Relaxed structures from a DFT study of MoCl5 adsorbed on bare Co(0001)

They can include metastable forms and reference structures, such as a clean host or a free molecule. Learned potentials proposed many of the starting structures, and made any amorphous part.

A slab (5 Cl, 64 Co and 1 Mo atoms, net moment 116.4 μB), relaxed in r2SCAN+rVV10 with the first 32 atoms held:
70
Lattice="9.8533 0 0 -4.9267 8.5332 0 0 0 27" pbc="T T F"
Co 0 1.422 5
Co 2.463 1.422 5
Co 4.927 1.422 5
Co 7.39 1.422 5
Co -1.232 3.555 5
Co 1.232 3.555 5
Co 3.695 3.555 5
Co 6.158 3.555 5
Co -2.463 5.689 5
Co 0 5.689 5
Co 2.463 5.689 5
Co 4.927 5.689 5
Co -3.695 7.822 5
Co -1.232 7.822 5
Co 1.232 7.822 5
Co 3.695 7.822 5
Co 1.232 0.711 7.001
Co 3.695 0.711 7.001
Co 6.158 0.711 7.001
Co 8.622 0.711 7.001
Co 0 2.844 7.001
Co 2.463 2.844 7.001
Co 4.927 2.844 7.001
Co 7.39 2.844 7.001
Co -1.232 4.978 7.001
Co 1.232 4.978 7.001
Co 3.695 4.978 7.001
Co 6.158 4.978 7.001
Co -2.463 7.111 7.001
Co 0 7.111 7.001
Co 2.463 7.111 7.001
Co 4.927 7.111 7.001
Co 7.361 1.445 9.045
Co 2.43 5.702 9.046
Co 4.899 5.708 9.046
Co -3.734 7.843 9.034
Co 1.202 7.8 9.045
Co -0.043 1.444 9.088
Co 2.436 1.425 9.075
Co 4.897 1.44 9.083
Co -1.23 3.581 9.055
Co 1.197 3.559 9.059
Co 3.667 3.565 9.061
Co 6.095 3.579 9.064
Co -2.504 5.696 9.069
Co -0.046 5.708 9.072
Co -1.246 7.844 9.068
Co 3.645 7.85 9.075
Co 6.16 0.695 10.94
Co 7.341 2.906 10.941
Co 3.672 5 10.945
Co 4.899 7.112 10.946
Co -2.486 7.156 10.946
Co 1.21 0.692 10.975
Co 2.43 2.874 10.965
Co -1.271 5.008 11.025
Co 1.189 4.968 10.956
Co -0.056 7.111 11.04
Co 2.467 7.088 11.037
Co 3.65 0.742 11.065
Co 8.598 0.74 11.053
Co -0.024 2.844 11.062
Co 4.878 2.827 11.074
Co 6.121 5.006 11.055
Mo 6.706 1.829 13.041
Cl 7.229 4.284 13.038
Cl 1.302 7.86 12.977
Cl -0.601 1.591 13.124
Cl 4.213 2.062 13.182
Cl 6.781 1.742 15.37

A slab (5 Cl, 64 Co and 1 Mo atoms, net moment 118.3 μB), relaxed in r2SCAN+rVV10 with the first 32 atoms held:
70
Lattice="9.8533 0 0 -4.9267 8.5332 0 0 0 27" pbc="T T F"
Co 0 1.422 5
Co 2.463 1.422 5
Co 4.927 1.422 5
Co 7.39 1.422 5
Co -1.232 3.555 5
Co 1.232 3.555 5
Co 3.695 3.555 5
Co 6.158 3.555 5
Co -2.463 5.689 5
Co 0 5.689 5
Co 2.463 5.689 5
Co 4.927 5.689 5
Co -3.695 7.822 5
Co -1.232 7.822 5
Co 1.232 7.822 5
Co 3.695 7.822 5
Co 1.232 0.711 7.001
Co 3.695 0.711 7.001
Co 6.158 0.711 7.001
Co 8.622 0.711 7.001
Co 0 2.844 7.001
Co 2.463 2.844 7.001
Co 4.927 2.844 7.001
Co 7.39 2.844 7.001
Co -1.232 4.978 7.001
Co 1.232 4.978 7.001
Co 3.695 4.978 7.001
Co 6.158 4.978 7.001
Co -2.463 7.111 7.001
Co 0 7.111 7.001
Co 2.463 7.111 7.001
Co 4.927 7.111 7.001
Co -0.033 1.437 9.044
Co 1.207 3.573 9.048
Co 3.664 3.565 9.034
Co -1.25 7.831 9.034
Co 2.434 1.415 9.072
Co 4.894 1.427 9.087
Co 7.345 1.44 9.055
Co -1.266 3.576 9.061
Co 6.117 3.577 9.077
Co -2.492 5.702 9.073
Co -0.038 5.673 9.067
Co 2.419 5.699 9.075
Co 4.91 5.712 9.066
Co 3.662 7.821 9.067
Co -3.758 7.857 9.051
Co 1.228 7.859 9.06
Co -0.017 2.855 10.944
Co 2.425 2.857 10.947
Co 3.698 4.981 10.949
Co 0.014 7.087 10.923
Co -2.513 7.176 10.919
Co 3.684 0.706 11.047
Co 8.567 0.725 10.952
Co 1.187 0.766 11.042
Co 7.375 2.844 10.972
Co 4.872 2.878 10.978
Co 2.448 7.109 11.021
Co 4.879 7.11 11.038
Co 6.122 0.74 11.062
Co -1.296 4.984 11.055
Co 1.209 4.975 11.066
Co 6.146 4.969 11.062
Cl -3.663 7.896 13.007
Cl 4.705 0.849 13.139
Cl 1.14 6.288 13.073
Cl -2.272 4.744 13.186
Mo -1.264 7.032 13.165
Cl -1.306 7.152 15.491

A slab (5 Cl, 64 Co and 1 Mo atoms, net moment 117.2 μB), relaxed in r2SCAN+rVV10 with the first 32 atoms held:
70
Lattice="9.8533 0 0 -4.9267 8.5332 0 0 0 27" pbc="T T F"
Co 0 1.422 5
Co 2.463 1.422 5
Co 4.927 1.422 5
Co 7.39 1.422 5
Co -1.232 3.555 5
Co 1.232 3.555 5
Co 3.695 3.555 5
Co 6.158 3.555 5
Co -2.463 5.689 5
Co 0 5.689 5
Co 2.463 5.689 5
Co 4.927 5.689 5
Co -3.695 7.822 5
Co -1.232 7.822 5
Co 1.232 7.822 5
Co 3.695 7.822 5
Co 1.232 0.711 7.001
Co 3.695 0.711 7.001
Co 6.158 0.711 7.001
Co 8.622 0.711 7.001
Co 0 2.844 7.001
Co 2.463 2.844 7.001
Co 4.927 2.844 7.001
Co 7.39 2.844 7.001
Co -1.232 4.978 7.001
Co 1.232 4.978 7.001
Co 3.695 4.978 7.001
Co 6.158 4.978 7.001
Co -2.463 7.111 7.001
Co 0 7.111 7.001
Co 2.463 7.111 7.001
Co 4.927 7.111 7.001
Co -0.017 1.436 9.044
Co 4.909 1.419 9.049
Co 3.666 3.574 9.037
Co -0.029 5.705 9.047
Co 3.667 7.839 9.036
Co 2.45 1.441 9.08
Co 7.358 1.449 9.086
Co -1.268 3.566 9.061
Co 1.202 3.583 9.059
Co 6.15 3.592 9.075
Co -2.511 5.707 9.084
Co 2.415 5.717 9.062
Co 4.912 5.681 9.064
Co -3.719 7.852 9.055
Co -1.266 7.85 9.07
Co 1.206 7.851 9.071
Co -0.025 2.88 10.938
Co 4.904 2.852 10.938
Co 4.92 7.12 10.936
Co 1.204 0.724 11.013
Co 8.665 0.692 10.985
Co 2.425 2.866 10.982
Co -1.248 5.001 10.959
Co 3.635 5.006 10.962
Co -2.481 7.114 10.973
Co -0.035 7.131 10.963
Co 2.439 7.142 10.96
Co 3.71 0.73 11.085
Co 6.119 0.723 11.072
Co 7.377 2.873 11.067
Co 1.19 4.995 11.053
Co 6.114 4.983 11.161
Cl 7.588 1.329 12.854
Cl 2.433 1.628 12.999
Mo 4.326 3.465 13.088
Cl 2.623 5.23 13.113
Cl 6.004 5.163 13.489
Cl 5.092 2.211 14.842

A slab (5 Cl, 64 Co and 1 Mo atoms, net moment 117 μB), relaxed in r2SCAN+rVV10 with the first 32 atoms held:
70
Lattice="9.8533 0 0 -4.9267 8.5332 0 0 0 27" pbc="T T F"
Co 0 1.422 5
Co 2.463 1.422 5
Co 4.927 1.422 5
Co 7.39 1.422 5
Co -1.232 3.555 5
Co 1.232 3.555 5
Co 3.695 3.555 5
Co 6.158 3.555 5
Co -2.463 5.689 5
Co 0 5.689 5
Co 2.463 5.689 5
Co 4.927 5.689 5
Co -3.695 7.822 5
Co -1.232 7.822 5
Co 1.232 7.822 5
Co 3.695 7.822 5
Co 1.232 0.711 7.001
Co 3.695 0.711 7.001
Co 6.158 0.711 7.001
Co 8.622 0.711 7.001
Co 0 2.844 7.001
Co 2.463 2.844 7.001
Co 4.927 2.844 7.001
Co 7.39 2.844 7.001
Co -1.232 4.978 7.001
Co 1.232 4.978 7.001
Co 3.695 4.978 7.001
Co 6.158 4.978 7.001
Co -2.463 7.111 7.001
Co 0 7.111 7.001
Co 2.463 7.111 7.001
Co 4.927 7.111 7.001
Co 7.358 1.442 9.048
Co 3.656 3.567 9.043
Co 2.433 5.709 9.037
Co -1.258 7.84 9.036
Co -0.018 1.44 9.068
Co 2.426 1.428 9.078
Co 4.906 1.436 9.058
Co -1.252 3.59 9.081
Co 1.211 3.564 9.055
Co 6.126 3.583 9.059
Co -2.483 5.681 9.074
Co -0.057 5.706 9.066
Co 4.909 5.707 9.085
Co -3.745 7.843 9.05
Co 3.675 7.833 9.07
Co 1.222 7.851 9.062
Co 4.921 2.851 10.937
Co 1.197 4.982 10.936
Co -2.497 7.131 10.935
Co 3.679 0.736 10.98
Co 8.606 0.734 10.962
Co 7.368 2.848 10.959
Co -0.04 2.862 10.97
Co 2.438 2.866 11.013
Co 3.609 4.954 10.981
Co 0.006 7.147 10.962
Co 2.453 7.119 10.962
Co 1.188 0.694 11.083
Co 6.141 0.739 11.054
Co 6.141 4.978 11.063
Co 4.905 7.144 11.073
Co -1.252 5.018 11.165
Cl 4.705 5.558 12.849
Cl 2.607 1.349 12.997
Mo -1.678 7.321 13.08
Cl 0.703 7.919 13.111
Cl -1.052 5.021 13.492
Cl -3.152 7.29 14.832

A slab (5 Cl, 64 Co and 1 Mo atoms, net moment 117 μB), relaxed in r2SCAN+rVV10 with the first 32 atoms held:
70
Lattice="9.8533 0 0 -4.9267 8.5332 0 0 0 27" pbc="T T F"
Co 0 1.422 5
Co 2.463 1.422 5
Co 4.927 1.422 5
Co 7.39 1.422 5
Co -1.232 3.555 5
Co 1.232 3.555 5
Co 3.695 3.555 5
Co 6.158 3.555 5
Co -2.463 5.689 5
Co 0 5.689 5
Co 2.463 5.689 5
Co 4.927 5.689 5
Co -3.695 7.822 5
Co -1.232 7.822 5
Co 1.232 7.822 5
Co 3.695 7.822 5
Co 1.232 0.711 7.001
Co 3.695 0.711 7.001
Co 6.158 0.711 7.001
Co 8.622 0.711 7.001
Co 0 2.844 7.001
Co 2.463 2.844 7.001
Co 4.927 2.844 7.001
Co 7.39 2.844 7.001
Co -1.232 4.978 7.001
Co 1.232 4.978 7.001
Co 3.695 4.978 7.001
Co 6.158 4.978 7.001
Co -2.463 7.111 7.001
Co 0 7.111 7.001
Co 2.463 7.111 7.001
Co 4.927 7.111 7.001
Co 2.437 1.441 9.036
Co 6.127 3.577 9.048
Co 2.425 5.701 9.043
Co 1.202 7.843 9.037
Co -0.05 1.444 9.05
Co 7.37 1.434 9.071
Co 4.918 1.452 9.062
Co -1.25 3.574 9.068
Co 1.194 3.562 9.078
Co 3.675 3.571 9.058
Co -2.483 5.724 9.081
Co -0.02 5.698 9.055
Co 4.895 5.717 9.059
Co -3.714 7.815 9.075
Co -1.288 7.84 9.065
Co 3.678 7.841 9.085
Co 1.198 0.732 10.935
Co 3.689 4.986 10.937
Co -0.034 7.116 10.936
Co 3.701 0.748 10.962
Co 6.149 0.72 10.962
Co 2.448 2.87 10.979
Co 7.374 2.869 10.962
Co -1.271 4.996 10.97
Co 1.207 5.001 11.013
Co 6.137 4.983 10.959
Co 2.378 7.088 10.981
Co 8.601 0.746 11.073
Co -0.043 2.828 11.083
Co 4.909 2.873 11.053
Co 4.91 7.112 11.063
Co -2.484 7.152 11.165
Cl 3.473 7.692 12.849
Cl 1.377 3.484 12.997
Mo 2.015 0.922 13.079
Cl 4.396 1.518 13.112
Cl -2.291 7.154 13.493
Cl 0.541 0.893 14.831

A slab (5 Cl, 64 Co and 1 Mo atoms, net moment 117.1 μB), relaxed in r2SCAN+rVV10 with the first 32 atoms held:
70
Lattice="9.8533 0 0 -4.9267 8.5332 0 0 0 27" pbc="T T F"
Co 0 1.422 5
Co 2.463 1.422 5
Co 4.927 1.422 5
Co 7.39 1.422 5
Co -1.232 3.555 5
Co 1.232 3.555 5
Co 3.695 3.555 5
Co 6.158 3.555 5
Co -2.463 5.689 5
Co 0 5.689 5
Co 2.463 5.689 5
Co 4.927 5.689 5
Co -3.695 7.822 5
Co -1.232 7.822 5
Co 1.232 7.822 5
Co 3.695 7.822 5
Co 1.232 0.711 7.001
Co 3.695 0.711 7.001
Co 6.158 0.711 7.001
Co 8.622 0.711 7.001
Co 0 2.844 7.001
Co 2.463 2.844 7.001
Co 4.927 2.844 7.001
Co 7.39 2.844 7.001
Co -1.232 4.978 7.001
Co 1.232 4.978 7.001
Co 3.695 4.978 7.001
Co 6.158 4.978 7.001
Co -2.463 7.111 7.001
Co 0 7.111 7.001
Co 2.463 7.111 7.001
Co 4.927 7.111 7.001
Co -1.269 3.58 9.045
Co 2.446 5.648 9.01
Co -2.491 5.695 9.045
Co 1.157 7.875 9.015
Co 3.706 7.86 9.018
Co 2.438 1.44 9.061
Co 4.909 1.447 9.126
Co 7.355 1.421 9.075
Co -0.028 1.454 9.059
Co 1.209 3.574 9.061
Co 3.679 3.576 9.126
Co 6.113 3.562 9.056
Co -0.016 5.713 9.097
Co 4.879 5.709 9.076
Co -3.712 7.829 9.061
Co -1.254 7.843 9.062
Co 2.428 7.118 10.755
Co -0.033 2.884 10.946
Co -2.467 7.105 10.946
Co 1.194 0.717 10.964
Co 3.659 0.698 11.021
Co 8.629 0.736 11.029
Co 2.407 2.86 11.018
Co 7.347 2.856 10.958
Co -1.276 4.979 10.994
Co 6.125 4.977 10.959
Co 4.932 7.145 11.042
Co 6.186 0.706 11.111
Co 4.883 2.848 11.082
Co 1.214 4.998 11.059
Co 3.684 5.048 11.112
Co -0.018 7.127 11.061
Cl 3.463 2.037 12.871
Mo 2.579 7.208 12.942
Cl 4.729 8.441 13.11
Cl 0.418 5.958 13.153
Cl 6.399 0.688 13.552
Cl 3.765 5.239 13.553

A slab (5 Cl, 64 Co and 1 Mo atoms, net moment 101.5 μB), relaxed in rev-vdW-DF2 with the first 32 atoms held:
70
Lattice="9.8918 0 0 -4.9459 8.5665 0 0 0 27.1053" pbc="T T F"
Co 0 1.428 5.019
Co 2.473 1.428 5.019
Co 4.946 1.428 5.019
Co 7.419 1.428 5.019
Co -1.237 3.569 5.019
Co 1.237 3.569 5.019
Co 3.709 3.569 5.019
Co 6.182 3.569 5.019
Co -2.473 5.711 5.019
Co 0 5.711 5.019
Co 2.473 5.711 5.019
Co 4.946 5.711 5.019
Co -3.709 7.853 5.019
Co -1.237 7.853 5.019
Co 1.237 7.853 5.019
Co 3.709 7.853 5.019
Co 1.237 0.714 7.028
Co 3.709 0.714 7.028
Co 6.182 0.714 7.028
Co 8.656 0.714 7.028
Co 0 2.855 7.028
Co 2.473 2.855 7.028
Co 4.946 2.855 7.028
Co 7.419 2.855 7.028
Co -1.237 4.997 7.028
Co 1.237 4.997 7.028
Co 3.709 4.997 7.028
Co 6.182 4.997 7.028
Co -2.473 7.139 7.028
Co 0 7.139 7.028
Co 2.473 7.139 7.028
Co 4.946 7.139 7.028
Co 3.713 3.566 9.05
Co -3.727 7.869 9.041
Co 1.264 7.866 9.03
Co 0.008 1.428 9.062
Co 2.478 1.414 9.082
Co 4.948 1.413 9.078
Co 7.417 1.426 9.071
Co -1.23 3.571 9.066
Co 1.244 3.573 9.062
Co 6.183 3.577 9.068
Co -2.46 5.702 9.071
Co 0.003 5.682 9.057
Co 2.469 5.708 9.073
Co 4.962 5.718 9.077
Co 3.709 7.84 9.081
Co -1.233 7.858 9.058
Co 0.03 7.118 10.917
Co 8.64 0.716 10.991
Co 0.011 2.85 10.984
Co 7.431 2.837 10.985
Co 2.478 2.868 10.984
Co 4.936 2.871 10.978
Co 3.733 4.992 10.985
Co -2.512 7.138 10.957
Co 2.48 7.125 11.027
Co 4.939 7.139 11.034
Co 1.229 0.745 11.051
Co 3.727 0.717 11.082
Co 6.182 0.715 11.058
Co -1.247 5.019 11.086
Co 1.256 4.979 11.065
Co 6.181 4.98 11.052
Mo -1.198 7.085 13.017
Cl -3.549 8.023 13.029
Cl 4.843 0.759 13.116
Cl -2.318 4.853 13.122
Cl 1.122 6.133 13.094
Cl -1.21 7.098 15.36

A slab (5 Cl, 64 Co and 1 Mo atoms, net moment 106.2 μB), relaxed in vdW-DF2 with the first 32 atoms held:
70
Lattice="10.2031 0 0 -5.1016 8.8362 0 0 0 27.9585" pbc="T T F"
Co 0 1.472 5.178
Co 2.55 1.472 5.178
Co 5.102 1.472 5.178
Co 7.652 1.472 5.178
Co -1.276 3.681 5.178
Co 1.276 3.681 5.178
Co 3.826 3.681 5.178
Co 6.377 3.681 5.178
Co -2.55 5.891 5.178
Co 0 5.891 5.178
Co 2.55 5.891 5.178
Co 5.102 5.891 5.178
Co -3.826 8.1 5.178
Co -1.276 8.1 5.178
Co 1.276 8.1 5.178
Co 3.826 8.1 5.178
Co 1.276 0.736 7.249
Co 3.826 0.736 7.249
Co 6.377 0.736 7.249
Co 8.928 0.736 7.249
Co 0 2.945 7.249
Co 2.55 2.945 7.249
Co 5.102 2.945 7.249
Co 7.652 2.945 7.249
Co -1.276 5.155 7.249
Co 1.276 5.155 7.249
Co 3.826 5.155 7.249
Co 6.377 5.155 7.249
Co -2.55 7.363 7.249
Co 0 7.363 7.249
Co 2.55 7.363 7.249
Co 5.102 7.363 7.249
Co 0.01 1.469 9.334
Co 3.834 3.675 9.332
Co 6.391 3.68 9.333
Co 5.116 5.89 9.333
Co 1.309 8.109 9.329
Co 2.566 1.466 9.352
Co 5.112 1.452 9.361
Co 7.655 1.464 9.359
Co -1.267 3.688 9.362
Co 1.288 3.683 9.352
Co -2.512 5.904 9.393
Co 0 5.858 9.372
Co 2.549 5.894 9.362
Co -3.81 8.089 9.365
Co -1.295 8.1 9.371
Co 3.83 8.09 9.361
Co 8.926 0.725 11.334
Co 1.269 0.754 11.328
Co 0.021 2.925 11.329
Co 2.565 2.945 11.324
Co 7.65 2.927 11.319
Co 5.111 2.973 11.312
Co 3.863 5.137 11.314
Co 6.37 5.142 11.314
Co -0.006 7.353 11.271
Co 5.092 7.357 11.324
Co 6.375 0.731 11.404
Co 3.838 0.774 11.398
Co 1.324 5.137 11.4
Co 2.552 7.353 11.404
Co -1.281 5.119 11.483
Co -2.58 7.368 11.486
Cl 5.092 0.697 13.549
Cl 1.9 6.239 13.558
Mo -0.653 6.956 13.587
Cl -1.276 4.583 13.828
Cl -3.024 7.605 13.834
Cl -0.246 7.209 15.922

The free adsorbate (5 Cl and 1 Mo atoms, net moment 1 μB), relaxed in rev-vdW-DF2:
6
pbc="F F F"
Mo -0.009 -0.039 -0.01
Cl 0.321 1.477 -1.632
Cl 2.255 -0.506 -0.035
Cl -2.243 0.556 0.043
Cl -0.519 -2.16 -0.476
Cl 0.195 0.672 2.109

The free adsorbate (5 Cl and 1 Mo atoms, net moment 1 μB), relaxed in vdW-DF2:
6
pbc="F F F"
Mo -0.009 -0.038 -0.008
Cl 0.329 1.515 -1.654
Cl 2.301 -0.533 -0.038
Cl -2.296 0.553 0.042
Cl -0.528 -2.198 -0.488
Cl 0.203 0.701 2.147

A slab (5 Cl, 64 Co and 1 Mo atoms, net moment 104.2 μB), relaxed in rev-vdW-DF2 with the first 32 atoms held:
70
Lattice="9.8918 0 0 -4.9459 8.5665 0 0 0 27.1053" pbc="T T F"
Co 0 1.428 5.019
Co 2.473 1.428 5.019
Co 4.946 1.428 5.019
Co 7.419 1.428 5.019
Co -1.237 3.569 5.019
Co 1.237 3.569 5.019
Co 3.709 3.569 5.019
Co 6.182 3.569 5.019
Co -2.473 5.711 5.019
Co 0 5.711 5.019
Co 2.473 5.711 5.019
Co 4.946 5.711 5.019
Co -3.709 7.853 5.019
Co -1.237 7.853 5.019
Co 1.237 7.853 5.019
Co 3.709 7.853 5.019
Co 1.237 0.714 7.028
Co 3.709 0.714 7.028
Co 6.182 0.714 7.028
Co 8.656 0.714 7.028
Co 0 2.855 7.028
Co 2.473 2.855 7.028
Co 4.946 2.855 7.028
Co 7.419 2.855 7.028
Co -1.237 4.997 7.028
Co 1.237 4.997 7.028
Co 3.709 4.997 7.028
Co 6.182 4.997 7.028
Co -2.473 7.139 7.028
Co 0 7.139 7.028
Co 2.473 7.139 7.028
Co 4.946 7.139 7.028
Co 2.481 5.661 9.031
Co 1.205 7.87 9.021
Co 3.757 7.87 9.031
Co -0.001 1.432 9.091
Co 2.471 1.429 9.071
Co 4.956 1.427 9.073
Co 7.417 1.417 9.069
Co -1.231 3.566 9.056
Co 1.232 3.568 9.091
Co 3.707 3.566 9.077
Co 6.18 3.575 9.051
Co -2.479 5.71 9.051
Co 0.008 5.718 9.069
Co 4.928 5.722 9.097
Co -1.231 7.844 9.074
Co -3.708 7.856 9.077
Co 2.494 7.128 10.812
Co 1.26 0.707 11.034
Co 3.739 0.697 10.987
Co 8.621 0.725 11.041
Co 2.491 2.838 11.035
Co 4.964 2.842 10.987
Co -0.028 2.872 11.037
Co 7.412 2.873 10.978
Co -1.255 4.994 10.978
Co 1.21 5.022 11.043
Co 6.197 4.989 10.988
Co -2.453 7.13 10.987
Co 6.196 0.711 11.066
Co 3.717 4.962 11.114
Co 0.009 7.127 11.066
Co 4.98 7.15 11.114
Cl 1.177 2.174 12.866
Mo 2.956 6.85 12.928
Cl 7.3 0.647 13.234
Cl 0.609 6.188 13.233
Cl 3.626 4.598 13.414
Cl 5.24 7.402 13.416

A slab (5 Cl, 64 Co and 1 Mo atoms, net moment 106.4 μB), relaxed in vdW-DF2 with the first 32 atoms held:
70
Lattice="10.2031 0 0 -5.1016 8.8362 0 0 0 27.9585" pbc="T T F"
Co 0 1.472 5.178
Co 2.55 1.472 5.178
Co 5.102 1.472 5.178
Co 7.652 1.472 5.178
Co -1.276 3.681 5.178
Co 1.276 3.681 5.178
Co 3.826 3.681 5.178
Co 6.377 3.681 5.178
Co -2.55 5.891 5.178
Co 0 5.891 5.178
Co 2.55 5.891 5.178
Co 5.102 5.891 5.178
Co -3.826 8.1 5.178
Co -1.276 8.1 5.178
Co 1.276 8.1 5.178
Co 3.826 8.1 5.178
Co 1.276 0.736 7.249
Co 3.826 0.736 7.249
Co 6.377 0.736 7.249
Co 8.928 0.736 7.249
Co 0 2.945 7.249
Co 2.55 2.945 7.249
Co 5.102 2.945 7.249
Co 7.652 2.945 7.249
Co -1.276 5.155 7.249
Co 1.276 5.155 7.249
Co 3.826 5.155 7.249
Co 6.377 5.155 7.249
Co -2.55 7.363 7.249
Co 0 7.363 7.249
Co 2.55 7.363 7.249
Co 5.102 7.363 7.249
Co 7.641 1.463 9.342
Co -1.265 3.676 9.343
Co 6.378 3.688 9.337
Co -2.556 5.886 9.337
Co 0.003 5.906 9.343
Co 2.574 5.866 9.33
Co 3.859 8.092 9.331
Co 0.013 1.479 9.363
Co 2.558 1.468 9.354
Co 5.119 1.47 9.358
Co 1.276 3.667 9.363
Co 3.826 3.687 9.367
Co 5.086 5.899 9.394
Co -3.831 8.096 9.367
Co -1.264 8.086 9.358
Co 1.251 8.114 9.362
Co 3.868 0.713 11.317
Co 8.916 0.75 11.284
Co 5.116 2.95 11.323
Co 7.653 2.965 11.318
Co -1.29 5.145 11.318
Co 6.387 5.148 11.337
Co 1.259 5.158 11.284
Co -2.546 7.348 11.323
Co 2.553 7.362 11.278
Co 1.318 0.721 11.376
Co 6.39 0.775 11.447
Co 2.584 2.915 11.376
Co -0.027 2.962 11.393
Co 3.827 5.114 11.46
Co -0.025 7.335 11.451
Co 5.137 7.381 11.461
Cl 1.223 2.234 13.297
Mo 2.608 7.34 13.451
Cl 7.076 0.859 13.899
Cl 3.281 5.025 13.926
Cl 0.242 6.766 13.913
Cl 4.962 7.87 13.926
